Relaxed crystal structures

Ti2Mo (I4/mmm), relaxed in OFR2:
{"group": "I4/mmm", "cell": {"a": 3.197, "c": 9.491}, "sites": [["Ti", "4e", 0, 0, 0.3479], ["Mo", "2a", 0, 0, 0]]}
